Relaxed structures from a DFT study of these cases:
- Mo(CO)6 adsorbed on a full inhibitor layer of methanesulfonic acid (bound by MeSO3H + OH* → CH3SO3* + H2O; 3.6 per nm²) on amorphous Al2O3 with 7.2 OH per nm²
- the reaction [CH3O3S]* + Mo(CO)6 → [CH3O3S]Mo(CO)5* + CO at a full inhibitor layer of methanesulfonic acid (bound by MeSO3H + OH* → CH3SO3* + H2O; 3.6 per nm²) on amorphous Al2O3 with 7.2 OH per nm²
- the reaction Mo(CO)6 → Mo(CO)5* + CO at a full inhibitor layer of methanesulfonic acid (bound by MeSO3H + OH* → CH3SO3* + H2O; 3.6 per nm²) on amorphous Al2O3 with 7.2 OH per nm²
- Mo(CO)6 adsorbed on a full inhibitor layer of methanesulfonic acid (bound by MeSO3H + OH* → CH3SO3* + H2O; 3.6 per nm²), less one molecule per cell, on amorphous Al2O3 with 7.2 OH per nm²
- the reaction [CH3O3S]* + Mo(CO)6 → [CH3O3S]Mo(CO)5* + CO at a full inhibitor layer of methanesulfonic acid (bound by MeSO3H + OH* → CH3SO3* + H2O; 3.6 per nm²), less one molecule per cell, on amorphous Al2O3 with 7.2 OH per nm²
- the reaction Mo(CO)6 → Mo(CO)5* + CO at a full inhibitor layer of methanesulfonic acid (bound by MeSO3H + OH* → CH3SO3* + H2O; 3.6 per nm²), less one molecule per cell, on amorphous Al2O3 with 7.2 OH per nm²

They can include metastable forms and reference structures, such as a clean host or a free molecule. Learned potentials proposed many of the starting structures, and made any amorphous part.

A slab (Al36C9H22MoO74S4), relaxed in r2SCAN+rVV10 with the first 52 atoms held:
146
Lattice="10.3634 0 0 -0.0736 10.699 0 0 0 32.5" pbc="T T F"
H 0.559 4.656 6
H 9.607 0.713 6.199
H 5.632 10.403 6.731
O 0.467 5.129 6.829
O 9.748 10.666 6.761
H 9.216 6.821 7.071
O 5.081 10.394 7.52
H 5.85 3.325 7.611
H 1.074 0.032 7.696
O 8.667 6.339 7.703
O 9.895 2.857 7.856
O 7.309 9.059 7.923
O 7.394 1.112 8.008
O 5.21 2.731 8.013
O 2.407 3.369 8.13
Al 9.449 4.684 8.081
Al 1.776 5.05 8.104
O 2.843 6.349 8.106
Al 8.641 10.293 8.097
O 1.708 0.529 8.281
Al 1.059 2.227 8.485
Al 5.694 1.061 8.626
O 7.882 4.029 8.639
O 9.609 8.793 8.656
Al 8.473 2.212 8.85
Al 5.698 9.097 8.78
Al 8.071 7.672 8.858
O 3.776 9.044 9.201
Al 3.864 3.176 9.336
O 0.419 4.942 9.326
O 9.387 0.712 9.424
Al 3.141 7.388 9.432
O 4.031 1.361 9.509
O 6.329 7.542 9.528
Al 2.936 10.63 9.5
O 5.972 10.427 9.972
Al 6.879 4.149 10.114
O 0.801 2.328 10.245
O 5.134 4.168 10.174
Al 10.305 8.272 10.16
O 1.593 7.613 10.329
O 9.011 7.104 10.36
O 7.605 2.534 10.503
O 2.728 4.054 10.619
Al 0.226 0.58 10.739
O 4.096 6.629 10.674
Al 0.954 4.024 10.781
O 1.936 10.629 10.955
O 7.274 5.504 11.122
Al 5.875 6.843 11.183
O 9.971 9.604 11.252
Al 4.009 4.947 11.604
Al 5.903 10.097 11.645
Al 8.889 5.929 11.704
O 10.05 4.551 11.925
Al 8.054 1.851 12.079
Al 2.006 7.26 12.075
O 9.741 1.279 12.212
O 6.399 8.444 12.209
O 6.875 0.61 12.551
O 2.462 5.62 12.562
O 5.208 5.999 12.629
O 4.423 10.53 12.573
O 4.509 3.594 12.738
O 0.34 7.465 12.696
Al 2.572 10.433 12.688
Al 10.113 9.143 12.914
O 2.788 8.523 13.122
O 7.691 3.18 13.158
O 2.342 1.457 13.34
O 8.626 5.985 13.474
O 0.932 10.238 13.535
Al 0.393 1.243 13.739
Al 6.064 3.454 13.733
Al 3.595 2.544 13.799
Al 9.531 4.364 13.821
Al 7.094 8.435 13.924
Al 5.584 0.38 13.961
O 8.844 8.614 13.978
O 0.049 2.886 14.305
Al 2.184 5.26 14.268
Al 5.107 6.161 14.341
O 5.204 2.011 14.431
Al 9.865 7.001 14.452
O 0.514 5.482 14.556
O 6.705 10.002 14.739
O 2.837 3.737 14.879
O 5.973 4.737 14.902
O 3.394 6.471 14.888
O 6.384 7.194 14.914
Al 2.622 8.078 14.857
O 9.5 0.761 15.012
O 4.086 10.458 15.105
O 0.904 7.978 15.285
O 8.576 4.164 15.419
Al 7.455 5.562 15.644
Al 8.088 0.012 15.701
Al 9.185 2.51 15.663
H 2.492 3.512 15.798
O 8.816 6.753 15.93
H 0.674 8.576 16.043
O 7.629 1.649 16.231
O 3.204 8.757 16.426
S 4.015 10.022 16.54
H 6.907 2.099 16.732
H 2.156 0.619 16.842
H 8.964 7.08 16.834
H 0.148 5.312 16.958
O 8.303 9.646 17.076
O 10.179 2.493 17.182
O 5.254 9.861 17.216
O 2.084 3.356 17.284
O 0.363 9.629 17.312
C 3.102 0.5 17.367
H 3.677 1.427 17.396
O 6.875 5.436 17.372
O 5.848 3.203 17.474
S 0.787 3.327 17.956
C 0.181 4.966 17.991
S 9.474 9.295 17.977
S 6.591 4.212 18.225
H 2.924 0.133 18.377
H 9.549 4.958 18.43
O 9.34 7.916 18.38
H 0.875 5.558 18.587
O 7.798 3.726 18.848
H 9.428 0.683 19.026
H 4.615 5.223 18.987
O 0.872 2.785 19.298
C 9.285 10.349 19.366
C 5.52 4.854 19.463
H 8.314 10.148 19.814
H 6.044 5.652 19.985
H 5.29 4.039 20.147
H 10.085 10.119 20.068
O 8.906 5.891 21.041
C 9.606 4.987 21.139
Mo 0.442 3.378 21.502
C 2.084 4.588 21.505
O 2.988 5.296 21.541
O 8.124 1.656 21.642
C 9.1 2.251 21.555
C 1.571 1.752 22.032
O 2.183 0.848 22.379
C 0.197 3.77 23.4
O 0.055 3.997 24.52

A slab (Al36C9H20MoO73S3), relaxed in r2SCAN+rVV10 with the first 52 atoms held:
142
Lattice="10.3634 0 0 -0.0736 10.699 0 0 0 30" pbc="T T F"
H 0.559 4.656 6
H 9.607 0.713 6.199
H 5.632 10.403 6.731
O 0.467 5.129 6.829
O 9.748 10.666 6.761
H 9.216 6.821 7.071
O 5.081 10.394 7.52
H 5.85 3.325 7.611
H 1.074 0.032 7.696
O 8.667 6.339 7.703
O 9.895 2.857 7.856
O 7.309 9.059 7.923
O 7.394 1.112 8.008
O 5.21 2.731 8.013
O 2.407 3.369 8.13
Al 9.449 4.684 8.081
Al 1.776 5.05 8.104
O 2.843 6.349 8.106
Al 8.641 10.293 8.097
O 1.708 0.529 8.281
Al 1.059 2.227 8.485
Al 5.694 1.061 8.626
O 7.882 4.029 8.639
O 9.609 8.793 8.656
Al 8.473 2.212 8.85
Al 5.698 9.097 8.78
Al 8.071 7.672 8.858
O 3.776 9.044 9.201
Al 3.864 3.176 9.336
O 0.419 4.942 9.326
O 9.387 0.712 9.424
Al 3.141 7.388 9.432
O 4.031 1.361 9.509
O 6.329 7.542 9.528
Al 2.936 10.63 9.5
O 5.972 10.427 9.972
Al 6.879 4.149 10.114
O 0.801 2.328 10.245
O 5.134 4.168 10.174
Al 10.305 8.272 10.16
O 1.593 7.613 10.329
O 9.011 7.104 10.36
O 7.605 2.534 10.503
O 2.728 4.054 10.619
Al 0.226 0.58 10.739
O 4.096 6.629 10.674
Al 0.954 4.024 10.781
O 1.936 10.629 10.955
O 7.274 5.504 11.122
Al 5.875 6.843 11.183
O 9.971 9.604 11.252
Al 4.009 4.947 11.604
Al 5.904 10.084 11.634
Al 8.88 5.934 11.734
O 10.092 4.593 11.962
Al 1.996 7.258 12.045
Al 8.041 1.835 12.093
O 9.746 1.293 12.208
O 6.407 8.445 12.213
O 4.422 10.544 12.546
O 6.884 0.559 12.571
O 2.499 5.652 12.589
O 5.224 5.994 12.633
O 0.349 7.505 12.732
Al 2.576 10.46 12.664
O 4.501 3.576 12.756
O 2.792 8.564 12.911
Al 10.123 9.195 12.914
O 2.322 1.516 13.247
O 7.597 3.087 13.203
O 8.693 6.008 13.534
O 0.952 10.268 13.533
Al 0.439 1.27 13.73
Al 3.52 2.592 13.828
Al 6.008 3.409 13.781
Al 5.521 0.362 13.924
Al 9.739 4.455 13.883
Al 7.115 8.49 13.915
O 8.86 8.694 14
O 0.138 2.914 14.314
Al 2.315 5.447 14.33
Al 5.178 6.193 14.348
O 5.078 1.937 14.498
Al 9.986 7.095 14.479
O 0.634 5.587 14.604
Al 2.788 8.376 14.681
O 6.586 10.011 14.786
O 9.42 0.803 14.905
O 2.954 3.903 14.906
O 6.022 4.742 14.907
O 3.507 6.718 14.861
O 6.511 7.182 14.87
O 3.617 9.904 15.049
O 1.096 8.127 15.29
O 8.684 4.197 15.389
Al 7.59 5.63 15.489
Al 8.036 0.068 15.635
Al 9.209 2.526 15.608
H 3.218 10.476 15.721
H 2.661 3.709 15.85
O 8.946 6.832 15.931
H 0.804 8.685 16.04
O 1.901 1.27 16.161
O 7.656 1.703 16.268
H 7.01 2.199 16.816
H 9.129 6.919 16.872
O 8.152 9.614 16.961
O 10.254 2.291 17.136
S 1.385 2.147 17.205
O 2.026 3.456 17.246
O 7.102 5.567 17.258
O 3.111 7.908 17.586
O 0.148 9.547 17.552
O 6.245 3.34 17.846
O 4.74 5.275 17.762
S 6.071 4.777 18.01
S 9.162 9.348 18.059
C 2.775 7.311 18.5
O 9.971 5.205 18.562
H 1.275 0.378 18.721
H 8.993 0.884 18.738
O 8.9 8.064 18.651
C 1.679 1.385 18.76
H 2.758 1.373 18.9
C 0.46 5.678 19.152
C 8.786 10.618 19.226
H 1.208 1.986 19.536
H 7.748 10.479 19.524
C 6.529 5.157 19.676
H 7.555 4.826 19.821
H 6.462 6.235 19.809
O 3.53 3.596 20.018
C 3.019 4.616 19.99
H 9.445 10.509 20.082
Mo 2.063 6.428 20.226
H 5.857 4.631 20.349
C 1.17 8.199 20.673
O 0.728 9.203 21.006
C 3.72 7.077 21.225
O 4.665 7.433 21.763
C 1.253 5.686 21.948
O 0.776 5.296 22.912

A slab (Al36C9H20MoO73S3), relaxed in r2SCAN+rVV10 with the first 52 atoms held:
142
Lattice="10.3634 0 0 -0.0736 10.699 0 0 0 30" pbc="T T F"
H 0.559 4.656 6
H 9.607 0.713 6.199
H 5.632 10.403 6.731
O 0.467 5.129 6.829
O 9.748 10.666 6.761
H 9.216 6.821 7.071
O 5.081 10.394 7.52
H 5.85 3.325 7.611
H 1.074 0.032 7.696
O 8.667 6.339 7.703
O 9.895 2.857 7.856
O 7.309 9.059 7.923
O 7.394 1.112 8.008
O 5.21 2.731 8.013
O 2.407 3.369 8.13
Al 9.449 4.684 8.081
Al 1.776 5.05 8.104
O 2.843 6.349 8.106
Al 8.641 10.293 8.097
O 1.708 0.529 8.281
Al 1.059 2.227 8.485
Al 5.694 1.061 8.626
O 7.882 4.029 8.639
O 9.609 8.793 8.656
Al 8.473 2.212 8.85
Al 5.698 9.097 8.78
Al 8.071 7.672 8.858
O 3.776 9.044 9.201
Al 3.864 3.176 9.336
O 0.419 4.942 9.326
O 9.387 0.712 9.424
Al 3.141 7.388 9.432
O 4.031 1.361 9.509
O 6.329 7.542 9.528
Al 2.936 10.63 9.5
O 5.972 10.427 9.972
Al 6.879 4.149 10.114
O 0.801 2.328 10.245
O 5.134 4.168 10.174
Al 10.305 8.272 10.16
O 1.593 7.613 10.329
O 9.011 7.104 10.36
O 7.605 2.534 10.503
O 2.728 4.054 10.619
Al 0.226 0.58 10.739
O 4.096 6.629 10.674
Al 0.954 4.024 10.781
O 1.936 10.629 10.955
O 7.274 5.504 11.122
Al 5.875 6.843 11.183
O 9.971 9.604 11.252
Al 4.009 4.947 11.604
Al 5.896 10.081 11.638
Al 8.883 5.935 11.728
O 10.084 4.581 11.953
Al 1.995 7.247 12.044
Al 8.041 1.836 12.089
O 9.741 1.29 12.208
O 6.408 8.447 12.22
O 6.889 0.554 12.571
O 2.496 5.64 12.588
O 5.221 5.998 12.633
O 4.423 10.543 12.576
O 4.522 3.578 12.745
O 0.348 7.489 12.719
Al 2.566 10.451 12.668
O 2.789 8.56 12.909
Al 10.125 9.176 12.911
O 7.616 3.097 13.195
O 2.319 1.489 13.293
O 8.691 6.012 13.516
O 0.938 10.263 13.538
Al 0.402 1.265 13.736
Al 3.548 2.571 13.787
Al 6.027 3.407 13.787
Al 5.567 0.357 13.933
Al 9.694 4.443 13.871
Al 7.123 8.481 13.927
O 8.868 8.68 14.003
O 0.106 2.911 14.324
Al 2.297 5.391 14.328
Al 5.173 6.182 14.349
O 5.096 1.932 14.478
Al 9.978 7.076 14.479
O 0.617 5.559 14.599
Al 2.791 8.316 14.67
O 6.625 10.005 14.812
O 2.885 3.822 14.876
O 6.012 4.735 14.912
O 3.492 6.659 14.864
O 6.498 7.179 14.88
O 9.434 0.81 14.956
O 3.7 9.762 15.102
O 1.107 8.087 15.275
O 8.653 4.214 15.388
Al 7.562 5.637 15.536
Al 9.179 2.543 15.634
Al 8.051 0.073 15.694
H 2.453 3.357 15.667
O 8.941 6.81 15.933
H 0.823 8.725 15.974
H 3.648 10.153 15.98
O 7.582 1.724 16.203
O 2.017 2.296 16.68
H 6.957 2.194 16.789
H 9.094 7.078 16.854
H 0.817 4.893 17.034
O 8.261 9.724 17.088
O 0.334 9.755 17.247
O 10.015 2.452 17.254
O 7.011 5.596 17.281
O 4.791 0.584 17.412
S 1.066 2.667 17.734
O 4.62 5.23 17.667
O 6.202 3.369 17.908
C 1.187 4.416 17.945
S 9.479 9.395 17.95
S 5.956 4.803 18.008
H 2.233 4.665 18.129
O 9.376 8.021 18.38
C 4.796 0.714 18.549
H 0.562 4.698 18.79
H 9.349 0.779 18.989
O 1.269 2.002 18.988
C 9.285 10.448 19.336
C 6.293 5.285 19.674
H 6.19 6.366 19.732
H 8.351 10.172 19.821
H 7.308 4.985 19.92
H 10.131 10.284 19.997
H 5.574 4.799 20.328
C 3.811 2.657 20.508
O 3.294 3.672 20.5
Mo 4.805 0.847 20.592
C 6.616 1.821 20.555
O 7.633 2.34 20.575
C 5.693 9.751 20.707
O 1.972 9.944 20.715
C 2.942 10.543 20.652
O 6.234 8.744 20.774
C 4.803 0.963 22.643
O 4.797 1.021 23.783

A slab (Al36C9H20MoO73S3), relaxed in r2SCAN+rVV10 with the first 52 atoms held:
142
Lattice="10.3634 0 0 -0.0736 10.699 0 0 0 30" pbc="T T F"
H 0.559 4.656 6
H 9.607 0.713 6.199
H 5.632 10.403 6.731
O 0.467 5.129 6.829
O 9.748 10.666 6.761
H 9.216 6.821 7.071
O 5.081 10.394 7.52
H 5.85 3.325 7.611
H 1.074 0.032 7.696
O 8.667 6.339 7.703
O 9.895 2.857 7.856
O 7.309 9.059 7.923
O 7.394 1.112 8.008
O 5.21 2.731 8.013
O 2.407 3.369 8.13
Al 9.449 4.684 8.081
Al 1.776 5.05 8.104
O 2.843 6.349 8.106
Al 8.641 10.293 8.097
O 1.708 0.529 8.281
Al 1.059 2.227 8.485
Al 5.694 1.061 8.626
O 7.882 4.029 8.639
O 9.609 8.793 8.656
Al 8.473 2.212 8.85
Al 5.698 9.097 8.78
Al 8.071 7.672 8.858
O 3.776 9.044 9.201
Al 3.864 3.176 9.336
O 0.419 4.942 9.326
O 9.387 0.712 9.424
Al 3.141 7.388 9.432
O 4.031 1.361 9.509
O 6.329 7.542 9.528
Al 2.936 10.63 9.5
O 5.972 10.427 9.972
Al 6.879 4.149 10.114
O 0.801 2.328 10.245
O 5.134 4.168 10.174
Al 10.305 8.272 10.16
O 1.593 7.613 10.329
O 9.011 7.104 10.36
O 7.605 2.534 10.503
O 2.728 4.054 10.619
Al 0.226 0.58 10.739
O 4.096 6.629 10.674
Al 0.954 4.024 10.781
O 1.936 10.629 10.955
O 7.274 5.504 11.122
Al 5.875 6.843 11.183
O 9.971 9.604 11.252
Al 4.009 4.947 11.604
Al 5.902 10.081 11.633
Al 8.881 5.935 11.733
O 10.09 4.59 11.961
Al 1.994 7.257 12.045
Al 8.045 1.839 12.092
O 9.747 1.294 12.209
O 6.407 8.445 12.213
O 6.887 0.56 12.564
O 2.498 5.651 12.588
O 5.224 5.994 12.634
O 4.426 10.545 12.553
O 0.346 7.502 12.729
Al 2.577 10.458 12.669
O 4.499 3.577 12.756
O 2.79 8.563 12.911
Al 10.122 9.193 12.914
O 7.595 3.088 13.202
O 2.322 1.514 13.25
O 8.691 6.007 13.533
O 0.95 10.267 13.533
Al 0.438 1.269 13.732
Al 3.521 2.59 13.83
Al 6.007 3.417 13.78
Al 5.544 0.378 13.911
Al 9.733 4.454 13.883
Al 7.113 8.49 13.916
O 8.857 8.691 13.999
O 0.134 2.913 14.316
Al 2.311 5.443 14.329
Al 5.174 6.196 14.349
O 5.083 1.942 14.497
Al 9.981 7.091 14.478
O 0.63 5.584 14.603
Al 2.778 8.371 14.683
O 6.589 10.015 14.785
O 9.42 0.801 14.909
O 2.952 3.901 14.907
O 6.018 4.745 14.91
O 3.501 6.715 14.861
O 6.507 7.184 14.873
O 3.594 9.892 15.065
O 1.086 8.121 15.287
O 8.679 4.196 15.391
Al 7.584 5.629 15.496
Al 8.037 0.065 15.64
Al 9.206 2.525 15.611
H 3.188 10.469 15.728
H 2.661 3.709 15.852
O 8.942 6.829 15.932
H 0.797 8.679 16.038
O 1.898 1.278 16.16
O 7.655 1.7 16.271
H 7.008 2.196 16.819
H 9.135 6.912 16.872
O 8.151 9.611 16.966
O 10.25 2.292 17.138
S 1.381 2.151 17.208
O 2.02 3.461 17.251
O 7.095 5.566 17.264
O 0.149 9.545 17.548
O 3.067 7.859 17.599
O 6.245 3.336 17.849
O 4.735 5.269 17.778
S 6.069 4.773 18.018
S 9.165 9.341 18.059
C 2.739 7.267 18.518
O 9.951 5.169 18.587
O 8.908 8.053 18.645
H 1.274 0.375 18.716
H 8.991 0.872 18.749
C 1.677 1.384 18.76
H 2.756 1.373 18.9
C 0.44 5.636 19.182
C 8.792 10.604 19.234
H 1.204 1.981 19.538
H 7.758 10.458 19.541
C 6.532 5.146 19.684
H 7.559 4.817 19.823
H 6.462 6.223 19.824
O 3.542 3.57 20.03
C 3.017 4.583 20.009
H 9.459 10.495 20.084
Mo 2.045 6.385 20.253
H 5.865 4.615 20.358
C 1.143 8.15 20.706
O 0.697 9.153 21.037
C 3.709 7.042 21.235
O 4.657 7.404 21.765
C 1.256 5.644 21.984
O 0.796 5.248 22.953

A slab (Al36C3H20O67S3), relaxed in r2SCAN+rVV10 with the first 52 atoms held:
129
Lattice="10.3634 0 0 -0.0736 10.699 0 0 0 27.5" pbc="T T F"
H 0.559 4.656 6
H 9.607 0.713 6.199
H 5.632 10.403 6.731
O 0.467 5.129 6.829
O 9.748 10.666 6.761
H 9.216 6.821 7.071
O 5.081 10.394 7.52
H 5.85 3.325 7.611
H 1.074 0.032 7.696
O 8.667 6.339 7.703
O 9.895 2.857 7.856
O 7.309 9.059 7.923
O 7.394 1.112 8.008
O 5.21 2.731 8.013
O 2.407 3.369 8.13
Al 9.449 4.684 8.081
Al 1.776 5.05 8.104
O 2.843 6.349 8.106
Al 8.641 10.293 8.097
O 1.708 0.529 8.281
Al 1.059 2.227 8.485
Al 5.694 1.061 8.626
O 7.882 4.029 8.639
O 9.609 8.793 8.656
Al 8.473 2.212 8.85
Al 5.698 9.097 8.78
Al 8.071 7.672 8.858
O 3.776 9.044 9.201
Al 3.864 3.176 9.336
O 0.419 4.942 9.326
O 9.387 0.712 9.424
Al 3.141 7.388 9.432
O 4.031 1.361 9.509
O 6.329 7.542 9.528
Al 2.936 10.63 9.5
O 5.972 10.427 9.972
Al 6.879 4.149 10.114
O 0.801 2.328 10.245
O 5.134 4.168 10.174
Al 10.305 8.272 10.16
O 1.593 7.613 10.329
O 9.011 7.104 10.36
O 7.605 2.534 10.503
O 2.728 4.054 10.619
Al 0.226 0.58 10.739
O 4.096 6.629 10.674
Al 0.954 4.024 10.781
O 1.936 10.629 10.955
O 7.274 5.504 11.122
Al 5.875 6.843 11.183
O 9.971 9.604 11.252
Al 4.009 4.947 11.604
Al 5.905 10.077 11.633
Al 8.882 5.935 11.735
O 10.086 4.586 11.958
Al 1.992 7.252 12.041
Al 8.058 1.838 12.086
O 9.756 1.29 12.214
O 6.412 8.446 12.218
O 6.901 0.558 12.557
O 2.493 5.646 12.585
O 5.218 6 12.638
O 4.436 10.543 12.571
O 4.511 3.567 12.736
O 0.341 7.496 12.724
Al 2.58 10.46 12.668
O 2.784 8.568 12.894
Al 10.124 9.188 12.915
O 7.616 3.088 13.196
O 2.33 1.512 13.252
O 8.685 6.001 13.533
O 0.95 10.264 13.537
Al 0.442 1.266 13.743
Al 3.535 2.59 13.821
Al 6.021 3.422 13.752
Al 5.58 0.396 13.901
Al 9.723 4.444 13.879
Al 7.114 8.49 13.926
O 8.86 8.685 14.004
O 0.133 2.91 14.322
Al 2.305 5.444 14.329
Al 5.165 6.198 14.36
O 5.104 1.95 14.488
Al 9.974 7.08 14.479
O 0.622 5.575 14.593
Al 2.758 8.37 14.662
O 3.486 6.728 14.846
O 6.602 10.026 14.798
O 9.421 0.803 14.931
O 2.972 3.908 14.888
O 6.044 4.748 14.871
O 6.499 7.191 14.885
O 3.559 9.871 15.104
O 1.076 8.107 15.278
O 8.681 4.193 15.401
Al 7.58 5.624 15.502
Al 9.218 2.529 15.63
Al 8.039 0.077 15.672
H 3.113 10.473 15.718
H 2.714 3.73 15.845
O 8.932 6.816 15.939
H 0.788 8.686 16.016
O 1.909 1.302 16.134
O 7.66 1.713 16.306
H 6.956 2.213 16.774
H 9.137 6.925 16.876
O 8.171 9.656 17.031
S 1.411 2.178 17.189
O 10.276 2.298 17.156
O 2.04 3.488 17.225
O 4.581 5.372 17.267
O 7.022 5.502 17.263
O 0.205 9.593 17.446
O 5.924 3.343 17.665
S 5.797 4.792 17.782
S 9.264 9.317 18.024
O 9.059 7.991 18.54
H 1.39 0.404 18.716
C 1.769 1.422 18.736
H 2.854 1.432 18.827
H 9.157 0.784 18.918
C 8.982 10.477 19.324
H 1.317 2.02 19.525
C 5.878 5.167 19.508
H 5.825 6.247 19.619
H 7.974 10.312 19.699
H 6.818 4.786 19.902
H 5.028 4.687 19.988
H 9.714 10.289 20.108

A slab (Al36C9H20MoO73S3), relaxed in r2SCAN+rVV10 with the first 52 atoms held:
142
Lattice="10.3634 0 0 -0.0736 10.699 0 0 0 30" pbc="T T F"
H 0.559 4.656 6
H 9.607 0.713 6.199
H 5.632 10.403 6.731
O 0.467 5.129 6.829
O 9.748 10.666 6.761
H 9.216 6.821 7.071
O 5.081 10.394 7.52
H 5.85 3.325 7.611
H 1.074 0.032 7.696
O 8.667 6.339 7.703
O 9.895 2.857 7.856
O 7.309 9.059 7.923
O 7.394 1.112 8.008
O 5.21 2.731 8.013
O 2.407 3.369 8.13
Al 9.449 4.684 8.081
Al 1.776 5.05 8.104
O 2.843 6.349 8.106
Al 8.641 10.293 8.097
O 1.708 0.529 8.281
Al 1.059 2.227 8.485
Al 5.694 1.061 8.626
O 7.882 4.029 8.639
O 9.609 8.793 8.656
Al 8.473 2.212 8.85
Al 5.698 9.097 8.78
Al 8.071 7.672 8.858
O 3.776 9.044 9.201
Al 3.864 3.176 9.336
O 0.419 4.942 9.326
O 9.387 0.712 9.424
Al 3.141 7.388 9.432
O 4.031 1.361 9.509
O 6.329 7.542 9.528
Al 2.936 10.63 9.5
O 5.972 10.427 9.972
Al 6.879 4.149 10.114
O 0.801 2.328 10.245
O 5.134 4.168 10.174
Al 10.305 8.272 10.16
O 1.593 7.613 10.329
O 9.011 7.104 10.36
O 7.605 2.534 10.503
O 2.728 4.054 10.619
Al 0.226 0.58 10.739
O 4.096 6.629 10.674
Al 0.954 4.024 10.781
O 1.936 10.629 10.955
O 7.274 5.504 11.122
Al 5.875 6.843 11.183
O 9.971 9.604 11.252
Al 4.009 4.947 11.604
Al 5.902 10.043 11.632
Al 8.881 5.941 11.724
O 10.069 4.577 11.943
Al 8.079 1.846 12.063
Al 1.997 7.271 12.074
O 9.762 1.295 12.2
O 6.417 8.423 12.213
O 6.957 0.526 12.504
O 2.477 5.642 12.576
O 5.215 6.002 12.636
O 0.345 7.511 12.724
Al 2.571 10.446 12.667
O 4.466 10.524 12.654
O 4.475 3.59 12.762
Al 10.115 9.184 12.923
O 2.797 8.571 13.013
O 7.576 3.07 13.161
O 2.342 1.476 13.267
O 8.676 6.039 13.497
O 0.945 10.264 13.536
Al 0.421 1.267 13.73
Al 6.008 3.44 13.746
Al 5.733 0.482 13.839
Al 3.532 2.568 13.833
Al 9.706 4.455 13.854
Al 7.106 8.447 13.931
O 8.845 8.695 14.018
O 0.118 2.912 14.294
Al 2.262 5.359 14.317
Al 5.135 6.18 14.36
O 5.116 1.956 14.459
Al 9.936 7.075 14.499
O 0.59 5.579 14.572
Al 2.741 8.238 14.787
O 6.588 10.006 14.79
O 9.445 0.803 14.925
O 2.843 3.798 14.905
O 6.024 4.751 14.863
O 3.447 6.595 14.86
O 6.426 7.206 14.927
O 8.649 4.197 15.321
O 1.027 8.097 15.303
Al 9.173 2.535 15.604
Al 7.533 5.564 15.586
Al 8.068 0.055 15.663
H 4.67 9.196 15.662
O 3.718 9.366 15.716
H 2.379 3.628 15.787
O 8.872 6.774 15.955
H 0.769 8.745 16.006
O 2.267 1.129 16.146
O 7.553 1.699 16.108
H 6.834 2.147 16.62
H 9.007 7.138 16.85
C 3.006 1.245 16.998
O 8.278 9.705 17.038
O 1.573 3.894 17.085
O 9.965 2.46 17.217
O 0.332 9.85 17.235
O 5.661 3.101 17.309
O 7.035 5.123 17.295
O 4.6 5.316 17.276
S 5.712 4.502 17.702
H 9.614 5.202 17.83
C 5.678 8.084 17.92
S 9.492 9.428 17.93
S 0.603 3.299 17.995
O 1.963 6.638 18.099
C 2.697 7.512 18.07
O 6.697 7.591 18.106
Mo 3.969 9.119 18.237
O 9.463 8.044 18.333
C 5.225 10.676 18.617
C 10.008 4.616 18.655
O 6.052 0.766 18.972
H 9.333 0.792 18.988
O 1.133 2.513 19.07
H 9.2 4.181 19.24
H 0.297 5.221 19.278
C 2.523 10.13 19.259
C 9.204 10.455 19.319
C 5.782 4.541 19.462
H 8.218 10.204 19.704
H 6.611 3.919 19.793
H 4.839 4.133 19.821
H 5.907 5.572 19.786
C 4.363 8.505 20.024
H 9.98 10.252 20.051
O 1.859 10.599 20.066
O 4.628 8.1 21.073
